Relaxed structures: ScBiTe3

Sheets with different numbers of (0001) layers were taken from layered ScBiTe3, stacked as in the bulk. Indices refer to the conventional cell of the ordered crystal (R3m). Each sheet stands free in vacuum, and its atoms and in-plane lattice relaxed.

ScBiTe3 (R3m), relaxed in HSE06+D3 (VASP):
{"group": "R3m", "cell": {"a": 4.24, "c": 30.778}, "sites": [["Bi", "3a", 0, 0, 0.0016], ["Sc", "3a", 0, 0, 0.2053], ["Te", "3a", 0, 0, 0.3909], ["Te", "3a", 0, 0, 0.5962], ["Te", "3a", 0, 0, 0.8233]]}

ScBiTe3 (R3m), relaxed in rVV10 (our DFT code):
{"group": "R3m", "cell": {"a": 4.312, "c": 30.934}, "sites": [["Bi", "3a", 0, 0, 0.9973], ["Sc", "3a", 0, 0, 0.7957], ["Te", "3a", 0, 0, 0.178], ["Te", "3a", 0, 0, 0.4051], ["Te", "3a", 0, 0, 0.6067]]}

ScBiTe3 (R3m), relaxed in r2SCAN+D3(BJ) (our DFT code):
{"group": "R3m", "cell": {"a": 4.245, "c": 30.885}, "sites": [["Bi", "3a", 0, 0, 0.9985], ["Sc", "3a", 0, 0, 0.7948], ["Te", "3a", 0, 0, 0.1765], ["Te", "3a", 0, 0, 0.4041], ["Te", "3a", 0, 0, 0.6089]]}

A sheet of ScBiTe3 (R3m), 1 layer, relaxed in HSE06+D3 (VASP):
5
Lattice="4.2539 0 0 -2.1269 3.684 0 0 0 20.3588" pbc="T T F"
Te 0 2.456 6.617
Bi 0 0 8.35
Te 2.127 1.228 10.486
Sc 0 2.456 12.324
Te 0 0 13.77

A sheet of ScBiTe3 (R3m), 1 layer, relaxed in rVV10 (our DFT code):
5
Lattice="4.3132 0 0 -2.1566 3.7353 0 0 0 20.3588" pbc="T T F"
Te 0 2.49 6.528
Bi 0 0 8.312
Te 2.157 1.245 10.518
Sc 0 2.49 12.368
Te 0 0 13.82

A sheet of ScBiTe3 (R3m), 1 layer, relaxed in r2SCAN+D3(BJ) (our DFT code):
5
Lattice="4.2574 0 0 -2.1287 3.687 0 0 0 20.3588" pbc="T T F"
Te 0 2.458 6.596
Bi 0 0 8.344
Te 2.129 1.229 10.496
Sc 0 2.458 12.332
Te 0 0 13.778

A sheet of ScBiTe3 (R3m), 2 layers, relaxed in HSE06+D3 (VASP):
10
Lattice="4.2527 0 0 -2.1263 3.6829 0 0 0 30.6723" pbc="T T F"
Te 0 2.455 6.563
Bi 0 0 8.294
Te 2.126 1.228 10.433
Sc 0 2.455 12.259
Te 0 0 13.709
Te 2.126 1.228 16.991
Bi 0 2.455 18.721
Te 0 0 20.855
Sc 2.126 1.228 22.693
Te 0 2.455 24.14

A sheet of ScBiTe3 (R3m), 2 layers, relaxed in rVV10 (our DFT code):
10
Lattice="4.3167 0 0 -2.1584 3.7384 0 0 0 30.6723" pbc="T T F"
Te 0 2.492 6.488
Bi 0 0 8.267
Te 2.158 1.246 10.48
Sc 0 2.492 12.311
Te 0 0 13.777
Te 2.158 1.246 16.886
Bi 0 2.492 18.671
Te 0 0 20.877
Sc 2.158 1.246 22.726
Te 0 2.492 24.176

A sheet of ScBiTe3 (R3m), 2 layers, relaxed in r2SCAN+D3(BJ) (our DFT code):
10
Lattice="4.2563 0 0 -2.1282 3.6861 0 0 0 30.6723" pbc="T T F"
Te 0 2.457 6.55
Bi 0 0 8.297
Te 2.128 1.229 10.452
Sc 0 2.457 12.276
Te 0 0 13.728
Te 2.128 1.229 16.96
Bi 0 2.457 18.707
Te 0 0 20.857
Sc 2.128 1.229 22.693
Te 0 2.457 24.139
